Relaxed structures from a DFT study of Al(Me-amd) adsorbed on Al/Rh-terminated RhAl(110)

They can include metastable forms and reference structures, such as a clean host or a free molecule. Learned potentials proposed many of the starting structures, and made any amorphous part.

A slab (Al33C4H9N2Rh32), relaxed in rev-vdW-DF2 with the first 32 atoms held:
80
Lattice="10.3569 0 0 -3.4523 9.7646 0 0 0 25" pbc="T T F"
Rh 0.863 1.221 6
Al 3.452 1.221 6
Rh 6.042 1.221 6
Al 8.631 1.221 6
Al 0 3.662 6
Rh 2.589 3.662 6
Al 5.178 3.662 6
Rh 7.768 3.662 6
Rh -0.863 6.103 6
Al 1.726 6.103 6
Rh 4.315 6.103 6
Al 6.905 6.103 6
Al -1.726 8.544 6
Rh 0.863 8.544 6
Al 3.452 8.544 6
Rh 6.042 8.544 6
Al 0 0 8.114
Rh 2.589 0 8.114
Al 5.178 0 8.114
Rh 7.768 0 8.114
Rh -0.863 2.441 8.114
Al 1.726 2.441 8.114
Rh 4.315 2.441 8.114
Al 6.905 2.441 8.114
Al -1.726 4.882 8.114
Rh 0.863 4.882 8.114
Al 3.452 4.882 8.114
Rh 6.042 4.882 8.114
Rh -2.589 7.324 8.114
Al 0 7.324 8.114
Rh 2.589 7.324 8.114
Al 5.179 7.324 8.114
Rh 0.869 1.218 10.187
Rh 6.03 1.224 10.188
Al 8.636 1.217 10.247
Al 0 3.662 10.247
Rh 2.596 3.651 10.188
Rh 7.761 3.671 10.188
Rh -0.869 6.106 10.187
Al 1.72 6.107 10.246
Rh 4.326 6.101 10.187
Rh 0.858 8.549 10.187
Al 3.452 8.544 10.247
Rh 6.046 8.539 10.187
Al 3.446 1.212 10.253
Al 5.178 3.662 10.264
Al 6.91 6.111 10.252
Al -1.726 8.544 10.26
Rh -0.846 2.44 12.249
Rh 0.845 4.883 12.249
Rh 2.581 7.341 12.248
Rh 4.322 9.748 12.249
Rh 2.597 0.012 12.268
Rh 4.332 2.465 12.326
Rh 6.025 4.86 12.323
Rh 7.759 7.311 12.268
Al -0.001 0 12.431
Al 6.949 2.409 12.365
Al 3.405 4.916 12.359
Al 0 7.323 12.43
Al 5.184 0.023 12.48
Al 1.745 2.454 12.48
Al 8.611 4.87 12.479
Al 5.172 7.302 12.479
Al 5.168 3.67 14.326
H 2.556 5.451 15.522
H 7.809 2.007 15.574
N 6.085 3.106 15.931
N 4.258 4.322 15.9
C 7.245 2.402 16.43
C 3.141 5.1 16.383
C 5.184 3.751 16.681
H 7.924 3.061 16.999
H 2.466 4.505 17.025
H 3.465 5.989 16.952
H 6.97 1.545 17.07
C 5.195 3.85 18.172
H 5.383 4.892 18.474
H 5.965 3.21 18.616
H 4.212 3.569 18.578

A slab (Al33C4H9N2Rh32), relaxed in rev-vdW-DF2 with the first 32 atoms held:
80
Lattice="10.3569 0 0 -3.4523 9.7646 0 0 0 25" pbc="T T F"
Rh 0.863 1.221 6
Al 3.452 1.221 6
Rh 6.042 1.221 6
Al 8.631 1.221 6
Al 0 3.662 6
Rh 2.589 3.662 6
Al 5.178 3.662 6
Rh 7.768 3.662 6
Rh -0.863 6.103 6
Al 1.726 6.103 6
Rh 4.315 6.103 6
Al 6.905 6.103 6
Al -1.726 8.544 6
Rh 0.863 8.544 6
Al 3.452 8.544 6
Rh 6.042 8.544 6
Al 0 0 8.114
Rh 2.589 0 8.114
Al 5.178 0 8.114
Rh 7.768 0 8.114
Rh -0.863 2.441 8.114
Al 1.726 2.441 8.114
Rh 4.315 2.441 8.114
Al 6.905 2.441 8.114
Al -1.726 4.882 8.114
Rh 0.863 4.882 8.114
Al 3.452 4.882 8.114
Rh 6.042 4.882 8.114
Rh -2.589 7.324 8.114
Al 0 7.324 8.114
Rh 2.589 7.324 8.114
Al 5.179 7.324 8.114
Rh 0.857 1.224 10.187
Al 3.446 1.225 10.246
Rh 6.053 1.218 10.187
Rh 2.584 3.667 10.187
Al 5.178 3.663 10.247
Rh 7.772 3.657 10.187
Rh -0.857 6.1 10.187
Rh 4.304 6.106 10.189
Al 6.91 6.099 10.247
Al -1.727 8.544 10.247
Rh 0.869 8.534 10.188
Rh 6.035 8.554 10.188
Al 8.636 1.229 10.252
Al 0 3.662 10.26
Al 1.72 6.095 10.253
Al 3.452 8.544 10.264
Rh 2.571 0.002 12.249
Rh 4.308 2.459 12.248
Rh 6.048 4.866 12.249
Rh -2.572 7.323 12.249
Rh 9.485 2.429 12.268
Rh 0.871 4.895 12.268
Rh 2.605 7.348 12.325
Rh 4.298 9.743 12.323
Al 5.131 0.034 12.358
Al 1.726 2.441 12.43
Al -1.727 4.883 12.431
Al 5.224 7.292 12.365
Al 6.899 2.42 12.479
Al 3.458 4.905 12.48
Al 0.019 7.337 12.48
Al 6.885 9.752 12.479
Al 3.442 8.551 14.326
H 4.321 0.615 15.493
H 6.022 6.787 15.606
N 4.338 7.96 15.929
N 2.54 9.219 15.903
C 4.886 0.26 16.367
C 5.465 7.222 16.448
C 3.448 8.62 16.681
H 5.221 1.15 16.928
H 6.163 7.866 17.012
H 0.735 9.451 17.002
H 5.153 6.392 17.106
C 3.495 8.675 18.174
H 4.413 9.187 18.5
H 3.528 7.657 18.589
H 2.629 9.204 18.588

A slab (Al33C4H9N2Rh32), relaxed in rev-vdW-DF2 with the first 32 atoms held:
80
Lattice="10.3569 0 0 -3.4523 9.7646 0 0 0 25" pbc="T T F"
Rh 0.863 1.221 6
Al 3.452 1.221 6
Rh 6.042 1.221 6
Al 8.631 1.221 6
Al 0 3.662 6
Rh 2.589 3.662 6
Al 5.178 3.662 6
Rh 7.768 3.662 6
Rh -0.863 6.103 6
Al 1.726 6.103 6
Rh 4.315 6.103 6
Al 6.905 6.103 6
Al -1.726 8.544 6
Rh 0.863 8.544 6
Al 3.452 8.544 6
Rh 6.042 8.544 6
Al 0 0 8.114
Rh 2.589 0 8.114
Al 5.178 0 8.114
Rh 7.768 0 8.114
Rh -0.863 2.441 8.114
Al 1.726 2.441 8.114
Rh 4.315 2.441 8.114
Al 6.905 2.441 8.114
Al -1.726 4.882 8.114
Rh 0.863 4.882 8.114
Al 3.452 4.882 8.114
Rh 6.042 4.882 8.114
Rh -2.589 7.324 8.114
Al 0 7.324 8.114
Rh 2.589 7.324 8.114
Al 5.179 7.324 8.114
Rh 0.857 1.224 10.187
Al 3.447 1.224 10.246
Rh 6.053 1.218 10.188
Rh 2.584 3.666 10.187
Al 5.178 3.662 10.247
Rh 7.772 3.657 10.187
Rh -0.857 6.1 10.187
Rh 4.304 6.106 10.188
Al 6.91 6.099 10.247
Al -1.726 8.544 10.247
Rh 0.869 8.534 10.188
Rh 6.035 8.554 10.188
Al 8.636 1.228 10.253
Al 0 3.662 10.26
Al 1.72 6.095 10.252
Al 3.452 8.544 10.264
Rh 2.571 0.001 12.249
Rh 4.308 2.458 12.249
Rh 6.048 4.866 12.249
Rh -2.571 7.322 12.249
Rh 9.485 2.429 12.268
Rh 0.871 4.894 12.268
Rh 2.605 7.346 12.323
Rh 4.298 9.741 12.325
Al 5.132 0.033 12.361
Al 1.726 2.441 12.43
Al -1.727 4.882 12.431
Al 5.224 7.291 12.362
Al 6.899 2.419 12.48
Al 3.458 4.904 12.479
Al 0.019 7.336 12.48
Al 6.885 9.752 12.48
Al 3.449 8.544 14.326
H 5.983 6.699 15.546
H 4.311 0.57 15.555
N 4.331 7.898 15.921
N 2.541 9.17 15.912
C 4.883 0.182 16.41
C 5.425 7.089 16.409
C 3.426 8.525 16.683
H 5.216 1.05 17.008
H 5.076 6.221 16.996
H 6.133 7.669 17.026
H 0.742 9.344 17.028
C 3.381 8.514 18.177
H 2.475 7.991 18.518
H 4.258 8.018 18.606
H 3.324 9.543 18.561
